Relaxed structures from a DFT study of interstitial H in amorphous Ga2O3

They can include metastable forms and reference structures, such as a clean host or a free molecule. Learned potentials proposed many of the starting structures, and made any amorphous part.

A periodic cell (Ga72HO108, charge +1), relaxed in r2SCAN:
181
Lattice="12.7443 0 0 0 12.7443 0 0 0 12.7443" pbc="T T T"
O 3.376 11.166 0.207
Ga 7.778 12.114 0.313
O 0.83 12.343 0.524
O 4.258 3.781 0.553
O 8.864 10.588 0.636
O 10.793 3.984 0.698
Ga 8.008 7.164 0.712
O 9.744 7.861 0.705
Ga 1.639 10.68 0.652
O 6.125 11.367 0.748
O 0.7 2.449 0.806
Ga 11.719 12.288 0.761
O 1.59 5.242 0.931
O 7.79 5.378 0.875
O 5.184 6.342 0.879
Ga 8.731 3.739 1.067
Ga 5.981 4.574 1.06
Ga 5.905 9.576 1.139
Ga 1.923 1.163 1.179
O 12.61 7.501 1.32
O 6.926 3.008 1.41
Ga 11.846 2.729 1.542
O 8.184 0.56 1.628
O 11.461 10.65 1.635
Ga 4.418 11.884 1.638
O 11.068 0.998 1.715
Ga 2.847 4.083 1.692
O 7.02 8.328 1.844
Ga 10.897 7.327 2.003
O 3.08 7.698 1.996
Ga 1.471 6.752 2.09
O 5.151 0.671 2.305
O 1.451 9.894 2.319
Ga 9.66 10.369 2.339
Ga 6.79 1.544 2.494
O 2.709 2.465 2.474
O 4.631 10.189 2.458
O 2.697 12.664 2.522
O 9.332 3.037 2.655
Ga 4.609 6.554 2.683
O 10.092 6.019 2.918
Ga 9.469 1.087 2.963
O 5.759 5.054 2.984
O 3.122 5.364 3.041
Ga 3.107 9.273 2.963
Ga 12.471 9.987 3.144
O 12.064 3.686 3.166
O 10.667 8.806 3.173
Ga 4 1.587 3.442
Ga 10.334 4.338 3.496
H 8.663 6.753 3.452
O 8.099 10.158 3.535
O 9.985 11.934 3.568
Ga 6.961 8.666 3.801
O 0.894 6.571 3.879
O 5.289 7.813 3.909
O 0.05 11.648 3.853
O 7.809 1.135 4.004
Ga 1.694 12.563 4.126
O 5.597 2.341 4.166
O 8.312 7.36 4.154
O 10.525 1.574 4.518
Ga 0.319 2.927 4.497
Ga 11.589 0.072 4.617
O 0.456 1.141 4.578
Ga 5.76 4.136 4.556
Ga 2.276 5.513 4.742
O 2.973 9.033 4.718
O 1.895 3.716 4.943
Ga 9.893 8.102 4.868
O 12.659 9.237 4.889
Ga 8.939 11.177 4.929
O 3.098 1.299 5.033
O 9.527 4.24 5.17
Ga 0.093 7.346 5.4
O 2.577 11.577 5.377
Ga 6.784 0.949 5.489
O 9.923 9.769 5.599
O 3.334 6.678 5.714
O 11.052 6.951 5.741
Ga 4.497 8.219 5.663
O 6.423 9.359 5.722
O 4.346 4.247 5.806
O 5.401 12.396 5.8
O 6.769 4.93 5.875
Ga 10.324 2.749 5.955
O 12.075 3.364 6.003
Ga 2.007 9.899 6.092
O 7.911 12.121 6.081
Ga 3.122 2.893 6.19
Ga 8.464 5.392 6.198
O 11.037 11.984 6.23
Ga 11.686 10.169 6.34
Ga 3.679 0.044 6.396
O 0.995 5.747 6.436
Ga 6.485 11.04 6.586
O 8.625 7.255 6.667
O 1.088 8.188 6.81
O 7.015 2.046 6.945
O 5.635 7.201 6.865
Ga 5.157 5.404 7.104
O 3.531 9.293 7.122
O 0.598 10.743 7.122
Ga 0.407 4.195 7.227
O 4.086 1.715 7.314
Ga 2.384 6.826 7.324
Ga 7.136 8.272 7.28
O 9.881 1.766 7.376
O 2.015 3.333 7.678
O 9.499 5.084 7.733
Ga 10.28 6.964 7.702
O 11.204 8.871 7.672
O 8.155 9.953 7.85
Ga 10.754 0.055 7.893
O 2.87 12.015 7.981
O 3.598 5.691 8.204
O 5.692 10.868 8.248
O 12.471 0.708 8.312
Ga 8.207 1.456 8.295
Ga 5.513 2.326 8.274
O 5.792 4.178 8.444
Ga 0.085 8.139 8.444
Ga 1.002 12.036 8.389
O 11.932 6.495 8.542
Ga 3.888 10.495 8.477
O 12.286 3.803 8.776
Ga 9.798 9.693 8.849
O 9.234 0.052 9.014
O 6.428 0.938 9.12
O 1.884 7.34 9.111
O 11.102 11.103 9.058
O 6.667 8.341 9.172
Ga 8.891 4.46 9.345
O 9.546 7.789 9.274
Ga 2.576 3.158 9.45
Ga 7.087 10.163 9.495
Ga 12.478 2.129 9.623
O 8.155 2.802 9.614
O 0.427 9.315 9.778
O 7.597 5.645 9.915
O 4.226 2.633 10.032
Ga 11.911 5.303 9.971
Ga 3.147 6.157 9.968
O 1.506 1.779 10.065
Ga 7.946 7.412 10.113
O 3.505 9.654 10.088
Ga 5.97 4.817 10.181
O 1.019 11.835 10.28
O 8.796 10.157 10.429
Ga 5.66 0.051 10.481
O 10.207 4.86 10.533
O 3.903 12.231 10.494
O 2.249 4.643 10.577
Ga 1.999 8.701 10.581
Ga 12.137 10.722 10.601
O 10.97 1.806 10.657
O 4.894 6.206 10.687
Ga 9.912 0.213 10.752
O 6.157 11.038 10.86
Ga 2.311 0.331 10.96
O 12.498 3.886 11.252
O 12.732 6.505 11.344
Ga 7.449 2.216 11.385
O 8.266 0.337 11.549
Ga 4.411 10.542 11.468
O 6.195 3.717 11.61
O 2.739 7.252 11.557
O 11.192 9.252 11.578
Ga 10.66 3.416 11.671
O 11.156 11.978 11.74
O 7.864 8.044 11.831
O 5.893 1.208 11.914
Ga 4.526 2.515 11.929
Ga 1.004 5.007 11.961
Ga 9.366 9.325 12.045
O 8.909 2.92 12.194
Ga 4.46 7.226 12.214
O 1.125 9.376 12.207
Ga 12.454 8.1 12.262
O 3.036 1.293 12.412
O 5.001 8.972 12.403

A periodic cell (Ga72HO108, charge +1), relaxed in HSE06:
181
Lattice="12.7443 0 0 0 12.7443 0 0 0 12.7443" pbc="T T T"
O 3.381 11.167 0.209
Ga 7.779 12.12 0.331
O 4.272 3.787 0.548
O 0.828 12.333 0.53
O 8.869 10.593 0.638
Ga 1.644 10.68 0.65
O 10.781 3.962 0.708
Ga 8.009 7.161 0.711
O 9.736 7.865 0.716
O 6.128 11.36 0.745
O 0.679 2.425 0.83
Ga 11.721 12.287 0.762
O 1.601 5.243 0.923
O 7.781 5.378 0.881
O 5.166 6.345 0.881
Ga 8.719 3.73 1.065
Ga 5.978 4.584 1.091
Ga 5.893 9.573 1.131
Ga 1.922 1.163 1.175
O 12.603 7.487 1.316
O 6.919 3.015 1.421
Ga 11.83 2.712 1.556
O 11.461 10.659 1.647
Ga 4.424 11.88 1.637
O 8.162 0.56 1.653
O 11.049 0.986 1.713
Ga 2.86 4.088 1.683
O 7.011 8.328 1.83
Ga 10.893 7.327 2.003
O 3.062 7.694 2.018
Ga 1.462 6.741 2.093
O 5.149 0.655 2.324
O 1.451 9.899 2.317
Ga 9.665 10.366 2.338
O 4.62 10.183 2.443
Ga 6.773 1.558 2.515
O 2.723 2.47 2.454
O 2.69 12.674 2.523
O 9.323 3.037 2.656
Ga 4.594 6.562 2.682
O 10.091 6.016 2.914
Ga 9.456 1.085 2.97
O 5.748 5.072 2.991
O 3.114 5.363 3.038
Ga 3.099 9.275 2.966
Ga 12.475 9.992 3.147
O 12.049 3.672 3.178
O 10.676 8.805 3.168
Ga 3.993 1.589 3.436
Ga 10.325 4.336 3.493
H 8.701 6.747 3.455
O 8.107 10.135 3.532
O 9.974 11.928 3.573
Ga 6.969 8.645 3.786
O 0.889 6.566 3.881
O 5.29 7.816 3.902
O 0.049 11.644 3.867
O 7.799 1.151 4.019
O 5.585 2.364 4.129
O 8.334 7.362 4.139
Ga 1.689 12.563 4.122
O 10.522 1.563 4.517
Ga 0.32 2.924 4.5
Ga 11.585 0.066 4.619
O 0.451 1.141 4.554
Ga 5.758 4.142 4.555
Ga 2.27 5.513 4.739
O 2.99 9.058 4.723
Ga 9.905 8.108 4.863
O 12.652 9.233 4.887
Ga 8.936 11.153 4.92
O 3.104 1.311 5.033
O 1.89 3.72 4.951
O 9.546 4.237 5.178
Ga 0.095 7.349 5.401
O 2.568 11.594 5.382
Ga 6.805 0.916 5.51
O 9.932 9.767 5.598
O 3.317 6.69 5.703
O 11.055 6.959 5.74
Ga 4.499 8.214 5.659
O 6.422 9.346 5.723
O 4.347 4.255 5.803
O 5.403 12.391 5.808
O 6.779 4.911 5.875
Ga 10.335 2.739 5.951
O 12.087 3.342 6.016
Ga 2.023 9.909 6.101
O 7.904 12.088 6.068
Ga 3.13 2.899 6.191
Ga 8.469 5.382 6.2
O 11.055 11.979 6.236
Ga 11.697 10.165 6.342
Ga 3.681 0.052 6.391
O 0.992 5.746 6.442
Ga 6.474 11.021 6.581
O 8.622 7.242 6.66
O 5.637 7.19 6.849
O 1.086 8.188 6.808
O 7.015 2.014 6.96
Ga 5.158 5.4 7.104
O 3.537 9.299 7.121
O 0.609 10.735 7.13
Ga 0.418 4.188 7.227
O 4.097 1.718 7.306
Ga 2.378 6.827 7.317
Ga 7.137 8.261 7.271
O 9.879 1.75 7.361
O 2.027 3.336 7.681
O 9.498 5.091 7.737
Ga 10.284 6.964 7.694
O 11.207 8.871 7.667
O 8.149 9.943 7.849
Ga 10.756 0.046 7.896
O 2.873 12.015 7.975
O 3.602 5.71 8.194
O 5.691 10.865 8.244
O 12.468 0.699 8.322
Ga 8.22 1.465 8.307
Ga 5.513 2.319 8.282
O 5.78 4.173 8.444
Ga 0.084 8.142 8.443
Ga 1.007 12.034 8.389
O 11.929 6.502 8.548
Ga 3.889 10.498 8.475
O 12.307 3.806 8.783
Ga 9.788 9.686 8.841
O 9.255 0.075 9.035
O 1.89 7.351 9.103
O 11.09 11.089 9.052
O 6.438 0.961 9.156
O 6.673 8.332 9.16
Ga 8.897 4.471 9.349
O 9.544 7.789 9.258
Ga 2.569 3.162 9.457
Ga 7.08 10.152 9.489
Ga 12.475 2.128 9.618
O 8.172 2.812 9.61
O 0.414 9.305 9.791
O 7.599 5.649 9.909
O 4.212 2.626 10.034
Ga 11.915 5.31 9.973
Ga 3.151 6.165 9.956
O 1.497 1.785 10.064
Ga 7.953 7.415 10.105
O 3.491 9.671 10.086
Ga 5.977 4.818 10.174
O 1.017 11.838 10.274
O 8.783 10.134 10.422
Ga 5.654 0.053 10.491
O 10.214 4.866 10.531
O 3.899 12.239 10.499
O 2.249 4.657 10.565
Ga 1.997 8.701 10.577
Ga 12.125 10.725 10.591
O 10.981 1.823 10.671
O 4.894 6.199 10.682
Ga 9.918 0.242 10.773
O 6.144 11.036 10.845
Ga 2.31 0.34 10.952
O 12.497 3.919 11.264
O 12.739 6.525 11.338
Ga 7.446 2.218 11.375
O 2.751 7.256 11.54
Ga 4.405 10.543 11.464
O 8.276 0.345 11.573
O 6.193 3.702 11.581
O 11.191 9.264 11.595
Ga 10.663 3.432 11.677
O 11.163 11.99 11.737
O 7.883 8.029 11.826
O 5.893 1.208 11.919
Ga 4.533 2.518 11.924
Ga 1.012 5.035 11.951
Ga 9.362 9.328 12.046
O 8.901 2.935 12.184
Ga 4.468 7.222 12.201
O 1.137 9.369 12.212
Ga 12.458 8.111 12.262
O 3.024 1.301 12.405
O 4.998 8.969 12.394

A periodic cell (Ga72HO108, charge +1), relaxed in r2SCAN:
181
Lattice="12.7443 0 0 0 12.7443 0 0 0 12.7443" pbc="T T T"
O 3.368 11.162 0.216
Ga 7.768 12.098 0.299
O 4.253 3.772 0.548
O 0.822 12.331 0.541
O 8.856 10.575 0.647
O 10.771 3.958 0.688
Ga 8.013 7.138 0.715
O 9.74 7.858 0.745
Ga 1.634 10.669 0.668
O 0.698 2.434 0.791
O 6.121 11.356 0.767
Ga 11.711 12.272 0.772
O 1.586 5.225 0.927
O 7.783 5.356 0.88
O 5.171 6.327 0.889
Ga 8.703 3.705 1.046
Ga 5.965 4.563 1.073
Ga 1.921 1.152 1.184
Ga 5.894 9.568 1.173
O 12.623 7.466 1.317
O 6.906 2.994 1.408
Ga 11.841 2.705 1.514
O 8.175 0.546 1.614
O 11.449 10.637 1.646
Ga 4.411 11.877 1.644
O 11.059 0.984 1.722
Ga 2.847 4.077 1.693
O 7.014 8.295 1.819
Ga 10.929 7.385 2.018
O 3.087 7.704 2.01
Ga 1.494 6.727 2.106
O 5.134 0.671 2.305
O 1.441 9.893 2.34
Ga 9.657 10.352 2.35
Ga 6.779 1.522 2.478
O 2.7 2.463 2.48
O 4.616 10.189 2.467
O 2.687 12.667 2.539
O 9.3 3.006 2.637
Ga 4.603 6.548 2.696
O 10.104 5.963 2.862
Ga 9.449 1.058 2.963
O 5.713 5.016 2.985
O 3.082 5.382 3.035
Ga 3.097 9.277 2.981
O 12.065 3.676 3.142
O 10.718 8.801 3.217
Ga 12.464 9.992 3.171
H 9.256 6.432 3.323
Ga 3.983 1.574 3.452
Ga 10.331 4.244 3.493
O 8.121 10.068 3.552
O 9.952 11.928 3.578
Ga 7.075 8.477 3.756
O 0.022 11.674 3.837
O 0.881 6.585 3.891
O 5.34 7.773 3.922
O 7.787 1.117 3.993
O 8.431 7.235 4.091
Ga 1.671 12.568 4.137
O 5.58 2.319 4.195
O 10.504 1.593 4.517
Ga 0.322 2.938 4.494
Ga 11.569 0.09 4.628
O 0.439 1.154 4.595
Ga 5.753 4.119 4.568
O 3.018 9.049 4.738
Ga 2.269 5.528 4.764
O 1.895 3.724 4.941
Ga 9.818 8.114 4.946
O 12.705 9.273 4.923
Ga 8.901 11.152 4.928
O 3.074 1.299 5.042
O 9.525 4.256 5.149
Ga 0.087 7.367 5.411
O 2.539 11.581 5.394
Ga 6.748 0.948 5.476
O 9.942 9.799 5.615
O 3.349 6.692 5.716
O 11.05 6.966 5.749
Ga 4.544 8.235 5.672
O 4.34 4.246 5.814
O 6.379 9.351 5.786
O 5.366 12.395 5.796
O 6.772 4.923 5.869
Ga 10.318 2.771 5.967
O 12.065 3.4 5.987
Ga 8.456 5.471 6.118
Ga 2.005 9.89 6.104
O 7.874 12.107 6.066
Ga 3.115 2.894 6.194
O 11.059 12.005 6.246
Ga 3.652 0.045 6.407
O 1.008 5.754 6.442
Ga 11.697 10.186 6.362
Ga 6.44 11.046 6.591
O 8.63 7.317 6.654
O 1.093 8.187 6.825
O 6.997 2.022 6.947
O 5.646 7.182 6.892
Ga 5.158 5.397 7.112
O 3.527 9.296 7.149
Ga 0.406 4.205 7.228
O 0.602 10.734 7.163
O 4.078 1.715 7.318
Ga 2.405 6.843 7.33
Ga 7.12 8.297 7.301
O 9.883 1.782 7.38
O 2.003 3.324 7.678
O 9.473 5.122 7.686
Ga 10.286 6.967 7.705
O 11.211 8.878 7.685
Ga 10.76 0.07 7.9
O 8.164 9.968 7.874
O 2.865 12.025 7.999
O 3.594 5.683 8.21
O 12.473 0.716 8.326
Ga 8.205 1.458 8.284
Ga 5.503 2.319 8.284
O 5.686 10.903 8.277
O 5.786 4.168 8.447
Ga 0.999 12.042 8.408
O 11.936 6.492 8.543
Ga 0.089 8.138 8.455
Ga 3.883 10.504 8.498
O 12.279 3.801 8.77
Ga 9.801 9.697 8.859
O 9.229 0.051 9
O 1.891 7.342 9.121
O 11.1 11.111 9.082
O 6.437 0.964 9.162
O 6.664 8.359 9.191
Ga 8.884 4.474 9.298
O 9.547 7.789 9.274
Ga 2.572 3.147 9.448
Ga 7.096 10.18 9.508
Ga 12.477 2.135 9.641
O 8.167 2.813 9.588
O 0.419 9.296 9.808
O 7.593 5.649 9.898
O 4.216 2.612 10.032
Ga 11.906 5.297 9.968
Ga 3.143 6.147 9.975
O 1.504 1.773 10.076
Ga 7.946 7.414 10.11
O 3.509 9.649 10.106
Ga 5.972 4.817 10.178
O 1.018 11.827 10.297
O 8.804 10.161 10.447
Ga 5.651 0.041 10.489
O 10.196 4.849 10.507
O 3.899 12.217 10.502
O 2.24 4.631 10.575
Ga 2.006 8.694 10.593
Ga 12.137 10.713 10.617
Ga 9.91 0.186 10.744
O 10.96 1.788 10.655
O 4.892 6.2 10.694
O 6.163 11.036 10.883
Ga 2.311 0.324 10.968
O 12.482 3.867 11.247
Ga 7.437 2.197 11.342
O 12.727 6.482 11.345
O 8.262 0.317 11.535
Ga 4.416 10.53 11.487
O 6.191 3.698 11.591
O 2.737 7.24 11.568
O 11.193 9.237 11.602
Ga 10.633 3.404 11.651
O 7.893 8.021 11.835
O 11.152 11.965 11.752
O 5.89 1.194 11.926
Ga 4.527 2.504 11.928
Ga 0.995 4.981 11.961
Ga 9.367 9.319 12.057
O 8.889 2.9 12.173
Ga 4.46 7.219 12.222
O 1.133 9.36 12.226
Ga 12.467 8.081 12.257
O 3.036 1.28 12.421
O 5.004 8.962 12.422

A periodic cell (Ga72HO108, charge +1), relaxed in HSE06:
181
Lattice="12.7443 0 0 0 12.7443 0 0 0 12.7443" pbc="T T T"
O 3.378 11.162 0.221
Ga 7.772 12.1 0.313
O 4.268 3.778 0.542
O 0.824 12.32 0.548
O 8.864 10.575 0.65
O 10.755 3.926 0.694
Ga 8.022 7.124 0.697
O 9.74 7.846 0.741
Ga 1.644 10.668 0.667
O 0.686 2.415 0.817
O 6.13 11.343 0.77
Ga 11.717 12.267 0.771
O 1.598 5.227 0.919
O 7.772 5.348 0.88
O 5.15 6.327 0.898
Ga 8.685 3.683 1.036
Ga 5.96 4.573 1.115
Ga 1.925 1.15 1.182
Ga 5.886 9.559 1.163
O 12.621 7.459 1.314
O 6.893 2.999 1.426
Ga 11.829 2.685 1.522
O 8.158 0.544 1.633
Ga 4.424 11.87 1.646
O 11.045 0.969 1.719
Ga 2.86 4.081 1.683
O 11.45 10.642 1.656
O 7.014 8.285 1.791
Ga 10.928 7.386 2.012
O 3.07 7.701 2.041
Ga 1.486 6.716 2.11
O 5.137 0.65 2.332
O 1.445 9.9 2.341
Ga 9.662 10.347 2.351
Ga 6.768 1.527 2.496
O 2.722 2.467 2.462
O 4.61 10.177 2.452
O 2.684 12.676 2.544
O 9.289 3.001 2.634
Ga 4.586 6.555 2.703
O 10.117 5.958 2.86
Ga 9.439 1.051 2.967
O 5.702 5.03 3.001
O 3.074 5.378 3.033
Ga 3.093 9.28 2.99
O 12.052 3.656 3.149
O 10.716 8.8 3.206
Ga 12.467 9.996 3.17
H 9.282 6.416 3.315
Ga 3.979 1.573 3.453
Ga 10.323 4.234 3.484
O 8.12 10.039 3.546
O 9.935 11.916 3.58
Ga 7.089 8.442 3.712
O 0.017 11.671 3.846
O 0.877 6.581 3.894
O 5.349 7.779 3.914
O 7.781 1.129 4.005
O 8.443 7.229 4.083
Ga 1.663 12.567 4.132
O 5.574 2.329 4.181
O 10.503 1.581 4.511
Ga 0.325 2.935 4.496
Ga 11.567 0.083 4.631
O 0.435 1.152 4.576
Ga 5.755 4.119 4.574
O 3.044 9.082 4.75
Ga 2.264 5.532 4.763
Ga 9.82 8.114 4.94
O 12.692 9.266 4.915
Ga 8.887 11.126 4.918
O 3.077 1.316 5.047
O 1.889 3.731 4.951
O 9.544 4.255 5.151
Ga 0.088 7.372 5.411
O 2.526 11.601 5.402
Ga 6.755 0.926 5.486
O 9.944 9.795 5.609
O 3.336 6.71 5.703
O 11.052 6.976 5.748
Ga 4.557 8.241 5.673
O 4.341 4.256 5.814
O 6.35 9.351 5.817
O 5.358 12.396 5.803
O 6.787 4.899 5.873
Ga 10.33 2.762 5.955
O 12.077 3.381 5.996
O 7.856 12.077 6.046
Ga 8.463 5.467 6.117
Ga 2.025 9.903 6.121
Ga 3.123 2.903 6.199
O 11.074 11.998 6.249
Ga 3.647 0.058 6.406
O 1.007 5.756 6.448
Ga 11.704 10.18 6.357
O 8.626 7.314 6.644
Ga 6.419 11.041 6.596
O 1.092 8.191 6.82
O 5.652 7.167 6.876
O 6.986 1.977 6.971
Ga 5.16 5.392 7.115
Ga 0.416 4.202 7.226
O 3.532 9.308 7.161
O 0.608 10.727 7.167
O 4.085 1.719 7.319
Ga 2.403 6.849 7.321
Ga 7.118 8.293 7.293
O 9.883 1.765 7.356
O 2.014 3.332 7.683
O 9.478 5.137 7.684
Ga 10.293 6.974 7.694
O 11.214 8.881 7.68
Ga 10.761 0.061 7.899
O 8.157 9.967 7.877
O 2.861 12.03 7.995
O 3.599 5.706 8.202
O 12.467 0.709 8.332
Ga 8.224 1.474 8.29
Ga 5.497 2.312 8.305
O 5.684 10.927 8.288
O 5.771 4.163 8.449
Ga 0.998 12.04 8.405
Ga 0.091 8.145 8.453
Ga 3.884 10.518 8.505
O 11.934 6.505 8.551
O 12.297 3.808 8.776
Ga 9.791 9.695 8.851
O 9.248 0.077 9.016
O 1.897 7.355 9.112
O 11.089 11.101 9.076
O 6.458 1.017 9.239
O 6.666 8.359 9.179
Ga 8.895 4.495 9.295
O 9.544 7.793 9.255
Ga 2.562 3.152 9.457
Ga 7.09 10.177 9.505
Ga 12.471 2.137 9.632
O 8.201 2.832 9.572
O 0.41 9.289 9.82
O 7.594 5.658 9.886
O 4.197 2.599 10.036
Ga 11.91 5.307 9.971
Ga 3.147 6.156 9.963
O 1.491 1.781 10.076
Ga 7.951 7.421 10.096
O 3.497 9.664 10.108
Ga 5.981 4.82 10.172
O 1.014 11.833 10.29
O 8.793 10.142 10.443
Ga 5.643 0.041 10.51
O 10.202 4.861 10.505
O 3.894 12.221 10.504
O 2.24 4.646 10.565
Ga 2.005 8.695 10.588
Ga 12.128 10.718 10.607
O 10.97 1.805 10.666
O 4.892 6.189 10.694
Ga 9.917 0.212 10.76
O 6.15 11.033 10.879
Ga 2.309 0.334 10.958
Ga 7.431 2.187 11.309
O 12.478 3.9 11.257
O 12.735 6.503 11.341
O 6.19 3.669 11.549
Ga 4.411 10.527 11.487
O 8.271 0.318 11.553
O 2.75 7.245 11.552
O 11.195 9.25 11.617
Ga 10.628 3.418 11.651
O 11.159 11.977 11.747
O 7.913 8.007 11.823
O 5.888 1.186 11.946
Ga 4.539 2.503 11.926
Ga 1.002 5.007 11.952
Ga 9.367 9.32 12.055
O 8.874 2.906 12.154
Ga 4.465 7.21 12.215
O 1.147 9.354 12.231
Ga 12.473 8.094 12.258
O 3.026 1.287 12.413
O 5 8.955 12.415

A periodic cell (Ga72HO108, charge +1), relaxed in r2SCAN:
181
Lattice="12.7443 0 0 0 12.7443 0 0 0 12.7443" pbc="T T T"
O 3.441 11.145 0.233
Ga 7.846 12.133 0.366
O 4.018 3.708 0.47
O 0.889 12.391 0.516
O 9.857 7.804 0.647
O 8.912 10.578 0.64
Ga 1.688 10.705 0.655
Ga 11.766 12.329 0.734
O 10.81 3.964 0.773
O 5.216 6.238 0.815
Ga 8.104 7.253 0.78
O 6.204 11.342 0.761
Ga 5.721 4.377 0.895
O 1.547 5.306 0.897
O 0.946 2.624 1.048
Ga 5.958 9.55 1.147
Ga 8.778 3.643 1.16
Ga 2.024 1.104 1.254
O 7.984 5.471 1.322
O 12.692 7.566 1.29
O 6.922 3.021 1.406
O 8.312 0.628 1.635
O 11.163 1.087 1.617
Ga 11.967 2.798 1.607
O 11.527 10.704 1.613
Ga 2.546 3.915 1.664
Ga 4.489 11.835 1.671
O 7.055 8.302 1.877
Ga 11.001 7.321 1.974
O 3.13 7.652 1.996
Ga 1.496 6.744 2.106
H 7.457 5.454 2.158
O 5.288 0.59 2.329
O 1.51 9.892 2.304
Ga 9.707 10.398 2.348
Ga 6.898 1.539 2.547
O 2.894 2.356 2.518
O 4.694 10.14 2.47
Ga 4.57 6.458 2.646
O 2.77 12.585 2.567
O 9.327 3.091 2.787
O 5.754 4.97 2.891
Ga 9.626 1.108 3.045
O 3.049 5.247 3.006
Ga 3.153 9.243 2.954
O 10.69 8.848 3.074
Ga 12.545 10.09 3.125
O 12.116 3.703 3.242
O 10.464 6.134 3.165
Ga 4.139 1.48 3.473
O 8.118 10.111 3.54
Ga 10.396 4.384 3.608
O 10.021 11.901 3.574
O 0.13 11.791 3.77
O 0.909 6.576 3.879
O 5.316 7.714 3.88
Ga 7.006 8.598 3.873
O 7.932 1.099 4.04
O 5.707 2.284 4.154
Ga 1.775 12.624 4.244
O 8.277 7.276 4.302
O 10.843 1.618 4.397
Ga 5.646 4.08 4.498
Ga 9.965 8.017 4.641
Ga 12.736 2.741 4.696
Ga 2.217 5.393 4.737
O 2.997 9.003 4.707
Ga 11.679 0.059 4.761
O 12.669 9.279 4.837
Ga 8.986 11.115 4.936
O 3.169 1.221 5.015
O 1.681 3.614 5.007
O 0.563 1.056 5.131
O 9.402 4.475 5.186
Ga 0.083 7.331 5.38
O 2.657 11.519 5.4
Ga 6.892 0.909 5.516
O 9.934 9.652 5.545
Ga 8.18 5.846 5.56
Ga 4.505 8.156 5.608
O 3.345 6.607 5.65
O 6.388 9.323 5.731
O 4.244 4.147 5.753
O 6.626 4.966 5.754
O 11.035 6.993 5.784
O 5.454 12.397 5.83
O 11.901 3.598 6.112
Ga 1.99 9.874 6.069
O 7.949 12.062 6.094
Ga 2.992 2.815 6.155
O 10.936 11.932 6.248
Ga 11.639 10.11 6.333
O 1.02 5.786 6.427
Ga 3.727 12.742 6.441
Ga 10.135 3.502 6.619
Ga 6.505 11.001 6.587
O 1.044 8.212 6.782
O 6.995 2.06 6.942
O 8.494 7.077 6.917
O 5.596 7.185 6.873
Ga 5.094 5.372 7.036
O 0.559 10.775 7.049
O 3.469 9.181 7.14
O 4.011 1.688 7.33
O 9.804 1.866 7.348
Ga 0.431 4.265 7.253
Ga 2.419 6.909 7.267
Ga 7.083 8.24 7.342
O 1.979 3.319 7.692
Ga 10.247 6.888 7.669
O 11.19 8.867 7.697
O 9.69 4.876 7.819
Ga 10.706 0.11 7.862
O 8.131 9.916 7.861
O 2.861 11.956 7.994
O 3.568 5.699 8.147
Ga 5.482 2.313 8.208
O 5.666 10.807 8.233
O 12.429 0.717 8.309
Ga 8.173 1.501 8.323
Ga 0.972 12.028 8.339
O 5.745 4.163 8.413
Ga 0.067 8.123 8.442
O 11.933 6.471 8.511
Ga 3.867 10.415 8.456
O 12.314 3.817 8.819
Ga 9.796 9.663 8.843
O 9.234 0.12 9.032
O 11.059 11.117 9.048
O 6.387 0.919 9.073
O 1.895 7.373 9.079
O 6.65 8.325 9.234
O 9.571 7.749 9.294
Ga 2.545 3.172 9.448
Ga 8.9 4.451 9.414
Ga 7.073 10.148 9.505
Ga 12.469 2.127 9.612
O 8.078 2.82 9.678
O 0.429 9.329 9.751
O 7.585 5.624 9.922
Ga 3.154 6.181 9.906
O 4.204 2.667 10.031
Ga 11.89 5.329 9.981
O 1.486 1.79 10.094
Ga 7.965 7.39 10.119
O 3.524 9.635 10.102
Ga 5.942 4.798 10.153
O 0.989 11.843 10.234
O 8.785 10.133 10.427
Ga 5.644 0.06 10.462
O 2.236 4.686 10.524
O 3.892 12.23 10.509
O 10.202 4.915 10.611
O 4.89 6.215 10.634
Ga 1.996 8.704 10.565
Ga 12.119 10.744 10.558
O 10.968 1.875 10.688
Ga 9.92 0.272 10.767
Ga 2.274 0.296 10.935
O 6.161 11.057 10.856
O 12.515 3.97 11.325
O 12.737 6.604 11.282
Ga 7.429 2.258 11.454
O 2.741 7.243 11.543
Ga 4.433 10.528 11.471
O 8.283 0.399 11.601
O 11.213 9.303 11.569
Ga 10.697 3.476 11.728
O 6.159 3.818 11.708
O 11.178 12.027 11.721
O 5.864 1.259 11.876
Ga 4.392 2.443 11.891
Ga 1.042 5.155 11.906
O 7.904 8.002 11.859
Ga 9.398 9.333 12.025
O 8.876 3.074 12.199
Ga 4.476 7.202 12.188
O 1.16 9.434 12.181
Ga 12.484 8.168 12.256
O 2.997 1.224 12.403
O 5.042 8.942 12.41
